Relaxed surfaces of CsHf8N10 (R3m)

Miller indices refer to the conventional cell with roughly a = 6.4 Å, c = 46.0 Å. A slab's termination, or an adsorbate's site, needn't be the most stable one. Unless it was free, the lattice is the bulk crystal's, which may come from another functional.

A (0001) slab (2 Cs, 16 Hf and 20 N atoms), relaxed in r2SCAN+rVV10 with the first 20 atoms held:
38
Lattice="6.4229 0 0 -3.2114 5.5624 0 0 0 31.6684" pbc="T T F"
N 0 0 13.194
N 3.211 0.001 13.191
N 1.607 2.78 13.191
N 4.816 2.78 13.191
Hf 1.6 0.924 14.498
Hf 4.822 0.924 14.498
Hf 0 3.708 14.498
Hf 3.211 3.714 14.498
N 0 0 15.915
N 3.211 0.004 15.911
N 1.609 2.779 15.911
N 4.814 2.779 15.911
Hf 0 1.857 17.104
Hf 3.211 1.854 17.109
Hf -1.603 4.634 17.104
Hf 1.603 4.634 17.104
N 1.605 0.926 18.393
N 4.818 0.926 18.393
N 0 3.708 18.39
N 3.211 3.71 18.393
Cs 0 0 8.43
N 1.586 0.916 10.778
N 4.837 0.916 10.778
N 0 3.708 10.809
N 3.211 3.731 10.778
Hf 3.211 1.854 11.599
Hf 0 1.865 11.68
Hf -1.596 4.63 11.68
Hf 1.596 4.63 11.68
Hf 0 0 19.822
Hf 3.211 0.001 19.972
Hf 1.607 2.781 19.972
Hf 4.816 2.781 19.972
N 0 1.823 20.796
N 3.211 1.854 20.824
N -1.633 4.651 20.796
N 1.633 4.651 20.796
Cs 0 0 23.18

A (10-11) slab (4 Cs, 32 Hf and 40 N atoms), relaxed in r2SCAN+rVV10 with the first 32 atoms held:
76
Lattice="6.4229 0 0 -3.2114 15.4033 0 0 0 29.1004" pbc="T T F"
Hf 0 6.503 12.472
Hf 3.211 6.509 12.474
Hf 0 1.092 13.124
Hf 3.211 1.149 13.124
N -1.605 7.894 13.241
N 1.605 7.894 13.241
Cs 0 13.055 13.548
Hf 1.6 4.028 13.712
Hf 4.822 4.028 13.712
Hf 0 9.506 13.978
Hf 3.211 9.549 13.968
N 1.612 0.339 14.152
N 4.811 0.339 14.152
N 0 5.546 14.459
N 3.211 5.542 14.455
N 0 2.845 14.786
N 3.211 2.843 14.785
N -1.6 10.509 14.788
N 1.6 10.509 14.788
Hf 1.609 6.838 15.237
Hf 4.814 6.838 15.237
Cs 3.211 13.281 15.388
Hf 1.612 1.428 15.895
Hf 4.811 1.428 15.895
N 0 8.229 16
N 3.211 8.226 16.001
Hf 0 4.362 16.464
Hf 3.211 4.362 16.47
Hf -1.601 9.885 16.737
Hf 1.601 9.885 16.737
N 0 0.675 16.924
N 3.211 0.676 16.917
Hf 1.605 3.471 8.408
Hf 4.818 3.471 8.408
N 0 4.963 8.874
N 3.211 4.963 8.873
N 0 2.23 9.199
N 3.211 2.228 9.199
Hf 1.606 6.163 9.819
Hf 4.817 6.163 9.819
Hf 1.606 1.056 10.432
Hf 4.817 1.056 10.432
N 0 7.594 10.456
N 3.211 7.593 10.456
Hf 0 3.778 10.972
Hf 3.211 3.781 10.968
N 0 0.128 11.258
N 3.211 0.132 11.276
Hf -1.606 8.978 11.347
Hf 1.606 8.978 11.347
N 1.607 5.213 11.694
N 4.816 5.213 11.694
N 1.603 2.483 12.002
N 4.82 2.483 12.002
N 0 10.077 11.982
N 3.211 10.076 11.968
N 1.606 5.97 17.157
N 4.817 5.97 17.157
N 1.604 3.231 17.309
N 4.819 3.231 17.309
N 0 10.835 17.518
N 3.211 10.832 17.537
Hf 3.211 7.349 17.917
Hf 0 7.353 17.922
Hf 3.211 1.787 18.645
Hf 0 1.842 18.651
N -1.607 8.487 18.659
N 1.607 8.487 18.659
Cs 3.211 13.765 19.102
Hf 0 10.318 19.526
N 1.599 1.19 19.622
N 4.824 1.19 19.622
Hf 3.211 10.259 19.554
N -1.613 11.162 20.274
N 1.613 11.162 20.274
Cs 0 14.079 21.103

A (02-21) slab (8 Cs, 64 Hf and 80 N atoms), relaxed in r2SCAN+rVV10 with the first 64 atoms held:
152
Lattice="6.4229 0 0 -3.2114 30.6387 0 0 0 29.7289" pbc="T T F"
Cs 0 12.453 12.441
Hf 3.211 15.913 12.644
Hf 1.612 0.593 12.654
Hf 4.811 0.593 12.654
Hf 0 15.97 12.654
Hf 1.609 6.034 12.982
Hf 4.814 6.034 12.982
Hf 0 21.359 12.981
Hf 3.211 21.354 12.977
N 1.6 9.726 13.201
N 4.823 9.726 13.201
N 0 25.041 13.204
N 3.211 25.044 13.211
N 1.599 14.988 13.52
N 4.823 14.988 13.52
N 0 30.309 13.524
N 3.211 30.306 13.531
Hf 0 3.377 13.742
Hf 3.211 3.376 13.748
Hf -1.611 18.696 13.751
Hf 1.611 18.696 13.751
N 0 7.264 13.983
N 3.211 7.261 13.984
N -1.607 22.584 13.985
N 1.607 22.584 13.985
Cs 3.211 12.344 14.292
N 1.604 2.017 14.595
N 4.818 2.017 14.595
N 0 17.336 14.593
N 3.211 17.339 14.595
N 1.603 4.732 14.761
N 4.82 4.732 14.761
N 0 20.051 14.756
N 3.211 20.054 14.759
Hf 1.601 8.761 15.006
Hf 4.822 8.761 15.006
Hf 3.211 24.036 15.001
Hf 0 24.081 14.998
Cs 3.211 27.604 15.217
Hf 3.211 0.426 15.42
Hf 0 0.482 15.43
Hf -1.6 15.744 15.43
Hf 1.6 15.744 15.43
Hf 0 5.871 15.757
Hf 3.211 5.866 15.753
Hf -1.603 21.185 15.758
Hf 1.603 21.185 15.758
N 0 9.554 15.98
N 3.211 9.557 15.987
N -1.611 24.877 15.977
N 1.611 24.877 15.977
N 0 14.821 16.3
N 3.211 14.819 16.307
N -1.612 30.139 16.296
N 1.612 30.139 16.296
Hf 1.611 3.208 16.527
Hf 4.812 3.208 16.527
Hf 0 18.527 16.524
Hf 3.211 18.528 16.518
N 1.607 7.096 16.761
N 4.816 7.096 16.761
N 0 22.412 16.76
N 3.211 22.416 16.759
Cs 0 27.495 17.068
Hf 0 3.825 8.439
Hf 3.211 3.815 8.441
Hf -1.606 19.137 8.443
Hf 1.606 19.137 8.443
N 1.61 2.433 9.002
N 4.813 2.433 9.002
N 0 17.759 8.998
N 3.211 17.761 8.998
N 1.605 5.189 9.177
N 4.818 5.189 9.177
N 0 20.516 9.177
N 3.211 20.517 9.178
Hf 0 1.1 9.988
Hf 3.211 1.054 9.989
Hf -1.606 16.383 9.989
Hf 1.606 16.383 9.989
Hf 0 6.204 10.326
Hf 3.211 6.205 10.324
Hf -1.606 21.53 10.325
Hf 1.606 21.53 10.325
N 0 15.304 10.649
N 3.211 15.305 10.63
N -1.623 30.603 10.625
N 1.623 30.603 10.625
Hf 1.608 3.636 11.008
Hf 4.815 3.636 11.008
Hf 0 18.962 11.009
Hf 3.211 18.958 11.011
N 1.609 7.514 11.228
N 4.814 7.514 11.228
N 0 22.838 11.226
N 3.211 22.84 11.224
Cs 3.211 28.015 11.349
N 0 2.169 11.796
N 3.211 2.155 11.785
N -1.608 17.489 11.793
N 1.608 17.489 11.793
N 0 4.908 11.979
N 3.211 4.908 11.981
N -1.604 20.233 11.981
N 1.604 20.233 11.981
Hf 0 8.65 12.354
Hf 3.211 8.676 12.354
Hf -1.601 24.013 12.361
Hf 1.601 24.013 12.361
N 0 1.965 17.112
N -1.608 17.265 17.142
N 1.608 17.265 17.142
N 3.211 1.925 17.177
N 0 4.68 17.49
N 3.211 4.675 17.493
N -1.606 19.997 17.493
N 1.606 19.997 17.493
Hf 0 8.75 17.884
Hf 3.211 8.679 17.878
Hf -1.611 24.027 17.88
Hf 1.611 24.027 17.88
Hf 1.627 0.305 18.215
Hf 4.796 0.305 18.215
Cs 3.211 12.254 18.22
Hf 0 15.612 18.202
Hf 3.211 15.685 18.22
Hf 1.603 5.929 18.472
Hf 4.82 5.929 18.472
Hf 0 21.242 18.468
Hf 3.211 21.25 18.476
N 1.622 9.485 18.826
N 4.801 9.485 18.826
N 0 24.8 18.818
N 3.211 24.802 18.808
N 0 30.066 19.009
N 1.615 14.886 19.086
N 4.808 14.886 19.086
N 3.211 30.397 19.165
N 0 6.94 19.415
N 3.211 6.929 19.374
N -1.603 22.253 19.394
N 1.603 22.253 19.394
Hf 1.596 8.47 20.67
Hf 4.827 8.47 20.67
Cs 0 12.506 20.718
Hf 0 23.752 20.656
Hf 3.211 23.84 20.669
Cs 0 27.5 21.055
N 0 9.165 21.543
N 3.211 8.95 21.641
N -1.585 24.412 21.577
N 1.585 24.412 21.577

A (20-25) slab (8 Cs, 64 Hf and 80 N atoms), relaxed in r2SCAN+rVV10 with the first 71 atoms held:
152
Lattice="6.4229 0 0 -3.2114 31.9568 0 0 0 28.1169" pbc="T T F"
N 1.612 0.81 11.932
N 4.811 0.81 11.932
Hf 1.609 7.399 11.877
Hf 4.814 7.399 11.877
N 0 16.792 11.935
N 3.211 16.792 11.942
Hf 0 23.376 11.873
Hf 3.211 23.383 11.874
N 0 3.389 12.123
N 3.211 3.385 12.122
N -1.607 19.364 12.124
N 1.607 19.364 12.124
N 0 8.901 12.388
N 3.211 8.898 12.39
N -1.605 24.88 12.39
N 1.605 24.88 12.39
Hf 1.601 10.659 12.828
Hf 4.822 10.659 12.828
Hf 0 26.595 12.838
Hf 3.211 26.635 12.82
Hf 3.211 18.216 13.44
Hf 1.612 2.184 13.46
Hf 4.811 2.184 13.46
Hf 0 5.172 13.513
Hf 3.211 5.174 13.519
N 0 11.741 13.465
N 3.211 11.747 13.47
Hf 0 18.159 13.45
Hf -1.6 21.153 13.522
Hf 1.6 21.153 13.522
N -1.6 27.722 13.462
N 1.6 27.722 13.462
Cs 3.211 30.556 13.574
N 1.603 6.796 13.998
N 4.82 6.796 13.998
N 0 22.777 13.995
N 3.211 22.773 13.993
Hf 0 8.211 14.536
Hf 3.211 8.205 14.534
Cs 3.211 14.844 14.462
Hf -1.609 24.184 14.539
Hf 1.609 24.184 14.539
N 0 1.62 14.604
N 3.211 1.62 14.596
N -1.612 17.596 14.593
N 1.612 17.596 14.593
N 1.604 4.193 14.786
N 4.818 4.193 14.786
N 0 20.174 14.784
N 3.211 20.171 14.784
N 0 25.686 15.049
N 1.607 9.708 15.051
N 4.816 9.708 15.051
N 3.211 25.683 15.052
Hf 3.211 11.423 15.499
Hf 0 11.464 15.481
Hf -1.601 27.445 15.489
Hf 1.601 27.445 15.489
Hf 0 3.044 16.102
Hf 3.211 2.987 16.112
N 1.611 12.551 16.123
N 4.812 12.551 16.123
Hf -1.612 18.969 16.122
Hf 1.612 18.969 16.122
N 0 28.527 16.127
N 3.211 28.532 16.132
Hf 1.611 5.981 16.184
Hf 4.812 5.981 16.184
Cs 0 15.385 16.236
Hf 0 21.957 16.175
Hf 3.211 21.959 16.181
Hf 0 3.662 8.431
Hf 3.211 3.664 8.428
Hf -1.606 19.627 8.438
Hf 1.606 19.627 8.438
N 1.606 5.2 8.622
N 4.817 5.2 8.622
N 0 21.173 8.625
N 3.211 21.172 8.623
Hf 0 6.582 9.318
Hf 3.211 6.573 9.317
Hf -1.606 22.552 9.318
Hf 1.606 22.552 9.318
N 1.605 2.559 9.489
N 4.818 2.559 9.489
N 0 18.531 9.49
N 3.211 18.529 9.487
N 1.601 8.113 9.697
N 4.822 8.113 9.697
N 0 24.088 9.694
N 3.211 24.087 9.693
Hf 0 9.625 10.339
Hf 3.211 9.584 10.343
Hf -1.607 25.597 10.335
Hf 1.607 25.597 10.335
N 1.621 10.845 10.745
N 4.802 10.845 10.745
Cs 3.211 13.558 10.821
N 0 26.812 10.764
N 3.211 26.809 10.752
Hf 0 1.665 10.879
Hf 3.211 1.688 10.874
Hf 1.604 4.44 10.876
Hf 4.818 4.44 10.876
Hf -1.601 17.624 10.889
Hf 1.601 17.624 10.889
Hf 0 20.415 10.88
Hf 3.211 20.416 10.876
N 0 5.992 11.323
N 3.211 5.988 11.326
N -1.608 21.968 11.326
N 1.608 21.968 11.326
Cs 0 29.897 11.627
N 0 7.686 16.572
N 3.211 7.68 16.58
N -1.606 23.663 16.576
N 1.606 23.663 16.576
Hf 1.604 9.159 17.095
Hf 4.818 9.159 17.095
Hf 3.211 25.143 17.09
Hf 0 25.15 17.095
N 0 5.04 17.165
N 3.211 5.025 17.223
N -1.603 21.001 17.188
N 1.603 21.001 17.188
N 1.593 2.461 17.258
N 4.83 2.461 17.258
N 0 18.419 17.261
N 3.211 18.422 17.25
Cs 3.211 31.656 17.342
N 0 10.419 17.642
N 3.211 10.4 17.591
N -1.608 26.392 17.621
N 1.608 26.392 17.621
Hf 1.595 12.319 18.205
Hf 4.828 12.319 18.205
Hf 0 28.326 18.19
Hf 3.211 28.265 18.222
N 0 13.345 18.736
Hf 0 19.896 18.731
Hf 1.622 3.891 18.756
Hf 4.801 3.891 18.756
Hf 3.211 19.812 18.775
N -1.616 29.256 18.82
N 1.616 29.256 18.82
N 3.211 13.143 18.921
Cs 3.211 0.189 19.681
N 3.211 3.423 19.797
N 0 3.712 19.834
N -1.583 19.509 19.817
N 1.583 19.509 19.817
Cs 0 16.445 20.037

A (11-20) slab (8 Cs, 64 Hf and 80 N atoms), relaxed in r2SCAN+rVV10 with the first 58 atoms held:
152
Lattice="11.1247 0 0 3.7082 15.2913 0 0 0 29.2321" pbc="T T F"
N 5.555 0.005 13.01
N 11.125 0.007 13.01
Hf 3.708 0.933 13.01
Hf 9.277 0.876 13.01
N 1.856 2.414 13.01
N 7.416 2.417 13.01
Hf 5.568 3.72 13.01
Hf 11.125 3.72 13.01
N 1.858 5.134 13.01
N 7.416 5.137 13.01
Hf 3.708 6.332 13.01
Hf 9.274 6.326 13.01
N 5.564 7.615 13.01
N 11.125 7.612 13.01
Hf 7.416 9.126 13.01
Hf 12.984 9.17 13.01
N 3.708 10.021 13.01
N 9.264 10.024 13.01
Cs 7.416 12.701 13.01
Cs 11.125 12.704 13.01
N 2.785 0.005 14.61
N 8.347 0.005 14.622
Hf 0.924 0.876 14.61
Hf 6.486 0.876 14.622
N 4.635 2.414 14.615
N 10.197 2.414 14.617
Hf 2.778 3.72 14.621
Hf 8.341 3.72 14.611
N 4.633 5.134 14.613
N 10.196 5.134 14.619
Hf 6.488 6.326 14.619
Hf 12.05 6.326 14.613
N 2.781 7.615 14.617
N 8.343 7.615 14.615
Hf 4.633 9.17 14.611
Hf 10.195 9.17 14.621
N 6.493 10.024 14.611
N 12.055 10.024 14.621
N 5.562 0.007 16.222
N 11.117 0.005 16.222
Hf 3.715 0.876 16.222
Hf 9.271 0.933 16.222
N 1.854 2.417 16.222
N 7.418 2.414 16.222
Hf 5.562 3.72 16.222
Hf 11.131 3.72 16.222
N 1.854 5.137 16.222
N 7.42 5.134 16.222
Hf 3.712 6.326 16.222
Hf 9.271 6.332 16.222
N 5.562 7.612 16.222
N 11.126 7.615 16.222
Hf 12.979 9.126 16.222
Hf 7.422 9.17 16.222
N 3.702 10.024 16.222
N 9.271 10.021 16.222
Cs 5.562 12.704 16.222
Cs 12.979 12.701 16.222
N 8.204 0.237 8.103
N 11.91 9.703 8.078
N 4.658 5.247 8.336
N 8.28 7.475 8.315
Hf 10.213 8.801 8.314
Hf 6.508 1.16 8.372
N 4.627 2.416 8.375
Hf 3.068 3.709 8.405
Hf 6.461 6.356 8.442
Cs 11.213 12.685 9.005
Cs 4.846 12.695 9.272
N 5.551 0.025 9.719
Hf 9.258 0.765 9.719
Hf 12.948 9.264 9.727
N 9.242 9.935 9.662
N 3.66 9.997 9.73
N 1.967 2.448 9.754
N 7.338 5.148 9.832
N 1.893 5.175 9.795
Hf 9.219 6.329 9.837
N 5.64 7.553 9.841
N 14.79 15.276 9.754
Hf 3.767 1.068 9.936
N 7.291 2.351 9.911
Hf 5.567 3.723 9.873
Hf 3.736 6.268 9.905
N 10.963 7.613 9.875
Hf 7.447 8.965 9.892
Hf 11.373 3.65 10.006
Hf 0.877 0.774 11.294
N 10.209 2.406 11.311
Hf 8.318 3.654 11.323
Hf 12.056 6.374 11.33
Hf 4.565 9.221 11.279
N 6.526 9.985 11.338
N 2.812 0.006 11.359
Hf 6.524 0.82 11.415
N 4.612 2.366 11.421
N 10.218 5.119 11.372
N 4.621 5.151 11.432
N 2.76 7.641 11.362
N 8.315 7.62 11.36
Hf 10.214 9.202 11.391
N 12.028 10.076 11.383
N 12.057 15.238 11.391
Hf 2.786 3.736 11.488
Hf 6.478 6.317 11.522
Hf 8.348 3.736 17.744
Hf 12.04 6.317 17.711
Hf 0.961 0.82 17.818
N 10.175 2.366 17.811
N 10.183 5.151 17.8
Hf 4.651 9.202 17.841
N 6.465 10.076 17.85
N 6.495 15.238 17.841
N 8.374 0.006 17.873
Hf 6.44 0.774 17.938
N 4.647 2.406 17.921
Hf 2.756 3.654 17.909
N 4.656 5.119 17.86
Hf 6.494 6.374 17.902
N 2.753 7.62 17.872
N 8.322 7.641 17.87
N 12.088 9.985 17.895
Hf 10.127 9.221 17.954
Hf 5.811 3.65 19.226
Hf 9.329 1.068 19.296
N 1.729 2.351 19.321
Hf 9.299 6.268 19.328
Hf 13.009 8.965 19.34
Hf 11.129 3.723 19.359
N 1.776 5.148 19.4
N 7.455 5.175 19.437
Hf 3.657 6.329 19.395
N 5.401 7.613 19.357
N 11.202 7.553 19.391
N 11.114 0.025 19.513
Hf 3.696 0.765 19.514
N 7.53 2.448 19.478
Hf 7.386 9.264 19.505
N 9.223 9.997 19.502
N 9.228 15.276 19.478
N 3.68 9.935 19.57
Cs 10.408 12.695 19.96
Cs 5.651 12.685 20.227
Hf 8.631 3.709 20.828
Hf 12.023 6.356 20.79
Hf 0.945 1.16 20.86
N 10.189 2.416 20.857
N 10.22 5.247 20.896
N 2.717 7.475 20.917
Hf 4.651 8.801 20.918
N 2.642 0.237 21.129
N 6.348 9.703 21.154

A (21-34) slab (10 Cs, 80 Hf and 100 N atoms), relaxed in r2SCAN+rVV10 with the first 91 atoms held:
190
Lattice="15.7345 0 0 2.6218 16.7899 0 0 0 29.4475" pbc="T T F"
N 6.081 3.347 12.412
N 7.392 11.746 12.408
Hf 7.027 1.36 12.54
Hf 2.38 7.607 12.491
Hf 8.334 9.758 12.543
Hf 3.69 16.011 12.483
Hf 10.661 5.71 12.721
N 9.367 7.752 12.652
Hf 11.928 14.108 12.725
N 10.678 16.145 12.653
Cs 14.968 9.948 12.769
N 3.438 3.761 12.902
N 11.272 3.766 12.914
N 4.749 12.158 12.9
N 12.583 12.169 12.907
N 1.318 5.937 12.991
N 2.625 14.328 12.986
Hf 5.581 8.344 13.35
N 6.738 6.321 13.448
N 8.051 14.714 13.444
Hf 6.892 16.731 13.356
Hf 1.781 2.179 13.513
Hf 3.037 10.587 13.529
Hf 7.677 4.331 13.572
Hf 8.988 12.721 13.575
Hf 10.004 0.282 13.746
N 8.712 2.326 13.688
N 10.019 10.721 13.687
Hf 11.315 8.67 13.752
N 4.094 6.733 13.936
N 11.923 6.738 13.942
N 5.407 15.126 13.935
N 13.236 15.128 13.937
N 0.661 0.518 14.024
N 1.972 8.904 14.032
Cs 14.091 2.714 14.148
Hf 4.927 2.92 14.394
Hf 6.237 11.311 14.389
N 6.081 0.894 14.476
N 7.392 9.284 14.48
Hf 2.38 5.159 14.551
Hf 8.338 7.298 14.608
Hf 3.69 13.545 14.559
Hf 9.644 15.695 14.611
N 9.367 5.293 14.721
N 10.678 13.69 14.72
Hf 10.617 3.256 14.793
Hf 11.972 11.648 14.789
Cs 16.279 15.886 14.837
N 3.438 1.306 14.968
N 11.272 1.317 14.975
N 4.749 9.699 14.97
N 12.583 9.704 14.981
N 1.314 3.476 15.054
N 2.628 11.875 15.059
Hf 5.581 5.879 15.424
Hf 6.892 14.282 15.418
N 6.74 3.862 15.512
N 8.049 12.259 15.516
Hf 7.677 1.869 15.643
Hf 3.092 8.117 15.581
Hf 8.988 10.269 15.639
Hf 4.348 16.525 15.596
Hf 11.315 6.22 15.814
N 10.023 8.264 15.756
Hf 12.626 14.608 15.82
N 11.33 16.659 15.755
N 4.097 4.274 16.003
N 11.925 4.276 16.005
N 5.405 12.671 16.004
N 13.234 12.676 16.01
N 1.972 6.456 16.092
N 3.283 14.841 16.1
Cs 15.402 8.652 16.216
Hf 4.926 0.459 16.457
N 7.392 6.832 16.543
Hf 6.238 8.858 16.462
N 8.703 15.222 16.548
Hf 2.38 2.693 16.627
Hf 3.69 11.097 16.619
Hf 8.334 4.843 16.679
Hf 9.649 13.235 16.675
N 9.367 2.838 16.788
N 10.678 11.231 16.789
Hf 10.661 0.796 16.857
Cs 14.968 5.034 16.905
Hf 11.928 9.194 16.861
N 4.749 7.244 17.036
N 12.583 7.255 17.042
N 6.06 15.637 17.038
N 13.894 15.642 17.049
Hf 3.628 1.714 8.427
N 7.523 16.707 8.383
N 10.88 8.911 8.612
N 9.282 12.824 8.627
Hf 8.416 14.78 8.612
Hf 10.379 10.764 8.701
N 2.159 0.398 8.923
N 5.498 2.853 9.267
Hf 6.348 0.9 9.55
Hf 4.327 4.734 9.474
Hf 3.33 15.46 9.516
N 10.012 15.661 9.549
N 11.838 11.743 9.693
N 2.257 13.853 9.749
N 2.807 3.263 9.778
Hf 11.087 13.627 9.754
N 6.171 5.757 10.318
N 7.429 14.3 10.311
Hf 6.264 16.27 10.298
Hf 1.282 1.624 10.504
Hf 5.046 7.676 10.545
Hf 10.588 8.349 10.469
Hf 8.345 12.257 10.478
Cs 15.193 13.119 10.478
N 8.098 1.801 10.582
Hf 7.002 3.771 10.581
N 9.426 10.371 10.584
N 9.98 6.401 10.679
N 0.059 0.03 10.842
N 3.417 6.201 10.8
N 12.476 14.682 10.786
Hf 11.742 16.589 10.813
N 4.752 14.795 10.903
Hf 4.335 2.393 11.333
N 6.791 8.687 11.347
N 5.438 0.405 11.375
Hf 8.021 6.65 11.385
Hf 2.986 13.027 11.436
Hf 1.997 4.575 11.549
Hf 5.541 10.651 11.548
N 10.008 13.213 11.56
Hf 8.936 15.213 11.603
N 8.626 4.538 11.726
Hf 11.351 11.113 11.66
N 10.531 0.818 11.832
Hf 9.821 2.747 11.844
N 4.086 9.063 11.836
N 11.926 9.187 11.82
N 2.752 0.847 11.875
N 0.744 3.025 11.899
N 2.028 11.36 11.971
Hf 6.189 13.806 12.226
Hf 5.001 5.385 12.387
N 1.304 1.025 17.135
N 2.669 9.396 17.185
N 6.746 1.384 17.538
Hf 5.505 3.412 17.51
Hf 6.467 11.646 17.55
Hf 8.917 7.773 17.632
N 8.055 9.686 17.627
Hf 10.399 16.178 17.586
Hf 2.983 5.601 17.67
Hf 4.487 14.229 17.699
N 11.217 14.282 17.742
Hf 11.113 3.73 17.81
N 9.969 5.66 17.834
N 4.074 1.897 17.89
Hf 12.556 12.096 17.884
N 13.159 10.222 18.041
N 11.858 1.857 18.209
N 1.916 3.968 18.231
N 5.475 9.837 18.238
N 4.521 12.201 18.221
Hf 6.265 6.304 18.478
Hf 8.327 2.392 18.602
N 7.418 4.375 18.63
Hf 3.885 8.456 18.558
Cs 16.977 16.402 18.56
Hf 2.461 0.256 18.667
N 9.281 0.479 18.752
N 4.695 4.81 18.969
Hf 13.221 15.046 18.969
N 13.639 13.166 19.205
N 4.075 15.395 19.229
N 2.668 6.886 19.302
Cs 15.741 11.243 19.377
N 8.168 7.207 19.521
Hf 6.855 8.95 19.478
Hf 9.013 5.28 19.566
Hf 3.109 3.132 19.762
N 9.882 3.342 19.775
Hf 10.892 1.258 19.891
N 5.395 7.605 20.009
N 2.378 1.384 20.311
N 14.17 16.282 20.285
Hf 3.977 5.995 20.536
Cs 16.05 5.314 20.71
N 2.978 4.477 21.279
Cs 4.085 16.127 22.039

A (11-23) slab (8 Cs, 64 Hf and 80 N atoms), relaxed in r2SCAN+rVV10 with the first 72 atoms held:
152
Lattice="11.1247 0 0 -1.8541 15.6249 0 0 0 30.9995" pbc="T T F"
Hf 0.925 5.2 12.629
Hf 6.488 5.201 12.623
N 2.781 6.463 12.89
N 8.343 6.462 12.892
N 3.701 14.309 12.898
N 9.271 14.311 12.899
Hf 1.854 15.218 13.089
Hf 7.423 15.162 13.077
Hf -0.93 7.985 13.206
Hf 4.633 7.984 13.215
N 1.856 1.042 13.393
N 7.416 1.045 13.394
N 0.93 8.821 13.381
N 6.493 8.819 13.391
Hf 0 2.32 13.662
Hf 5.568 2.32 13.662
N 1.858 3.704 13.952
N 7.416 3.707 13.953
Hf 3.708 4.876 14.199
Hf 9.274 4.871 14.197
N 0 6.129 14.462
N 5.564 6.132 14.462
N 0.931 13.981 14.463
N 6.493 13.978 14.476
Hf -0.93 14.833 14.643
Hf 4.632 14.83 14.654
Hf 7.416 7.611 14.773
Hf 1.86 7.654 14.782
N 4.635 0.712 14.964
N 10.197 0.712 14.966
N 3.708 8.487 14.957
N 9.264 8.49 14.958
Hf 2.778 1.989 15.238
Hf 8.341 1.991 15.228
N 4.633 3.375 15.521
N 10.196 3.373 15.527
Cs 0 11.112 15.508
Cs 7.416 11.11 15.508
Hf 0.925 4.541 15.766
Hf 6.488 4.54 15.772
N 2.781 5.802 16.035
N 8.343 5.802 16.033
N 9.263 13.649 16.041
N 3.708 13.651 16.041
Hf 1.861 14.502 16.22
Hf 7.416 14.558 16.232
Hf 4.633 7.325 16.349
Hf 10.195 7.323 16.358
N 1.854 0.385 16.537
N 7.418 0.382 16.536
N 0.93 8.159 16.534
N 6.493 8.161 16.524
Hf 0.006 1.66 16.805
Hf 5.562 1.66 16.805
N 1.854 3.047 17.096
N 7.42 3.044 17.095
Hf 3.712 4.211 17.34
Hf 9.271 4.216 17.341
N 0.001 5.472 17.605
N 5.562 5.469 17.605
N 0.931 13.318 17.619
N 6.493 13.321 17.606
Hf -0.93 14.17 17.797
Hf 4.632 14.173 17.786
Hf 1.854 6.951 17.916
Hf 7.422 6.994 17.925
N 4.635 0.052 18.109
N 10.197 0.052 18.106
N 3.702 7.83 18.1
N 9.271 7.827 18.1
Hf 2.778 1.331 18.371
Hf 8.341 1.329 18.381
N 6.346 15.533 8.155
Cs 5.712 12.827 8.544
Hf 6.511 0.787 8.614
N 4.631 2.003 8.847
Hf 3.07 3.271 9.146
N 4.653 4.79 9.391
Hf 6.471 5.865 9.697
N 3.701 14.985 9.672
Hf 9.286 0.134 9.848
N 8.291 6.995 9.842
N 9.167 14.802 9.797
Hf 3.773 0.39 10.111
Hf -0.882 8.256 10.142
N 0.842 9.167 10.075
N 1.954 1.74 10.199
N 7.283 1.615 10.353
Cs 2.132 11.991 10.474
Hf 5.57 2.984 10.59
Hf 0.247 2.907 10.702
N 1.899 4.406 10.816
N 7.345 4.389 10.796
Hf 3.724 5.457 11.146
Hf 9.245 5.517 11.07
Cs 8.646 12.122 11.128
N 5.666 6.745 11.329
N 6.519 14.572 11.277
N 0.968 14.674 11.27
N -0.162 6.765 11.405
Hf -0.964 15.443 11.355
Hf 4.682 15.414 11.512
Hf 1.861 8.349 11.621
N 10.219 1.381 11.695
Hf 7.438 8.094 11.728
N 9.231 9.081 11.682
N 4.623 1.325 11.828
N 3.674 9.104 11.849
Hf 8.322 2.623 11.998
Hf 2.787 2.651 12.176
N 10.213 4.018 12.36
N 4.625 4.056 12.402
Cs 3.531 11.394 14.029
N 4.663 2.692 18.703
N 10.158 2.77 18.688
Hf 0.915 3.853 18.811
Hf 6.529 3.896 18.955
N 8.268 5.12 18.964
N 2.785 5.15 19.217
Cs 0.045 10.403 19.33
Cs 4.938 10.5 19.349
N 9.243 13.026 19.276
N 3.719 13.182 19.255
Hf 7.456 14.077 19.281
Hf 1.837 13.812 19.416
Hf 10.126 6.517 19.521
Hf 4.651 6.708 19.521
N -0.115 15.344 19.55
Hf 5.796 0.953 19.719
N 0.862 7.391 19.714
N 6.504 7.49 19.732
N 5.696 15.404 19.746
Hf 0.001 1.06 19.884
N 1.849 2.397 20.201
N 7.489 2.469 20.277
Hf 3.708 3.604 20.448
Hf 9.284 3.8 20.565
N 0.25 4.705 20.659
N 5.44 4.873 20.732
Hf -0.903 13.872 20.82
Hf 1.878 6.146 20.922
N 0.793 12.91 20.868
N 8.33 15.085 21.061
Hf 7.177 6.242 21.239
Hf 8.654 0.79 21.325
N 9.168 5.793 21.275
N 3.652 7.074 21.336
N 10.236 2.252 21.657
Hf 0.977 3.267 21.816
N 2.756 4.38 22.18
Hf 4.545 5.738 22.524
N 6.291 6.431 22.966
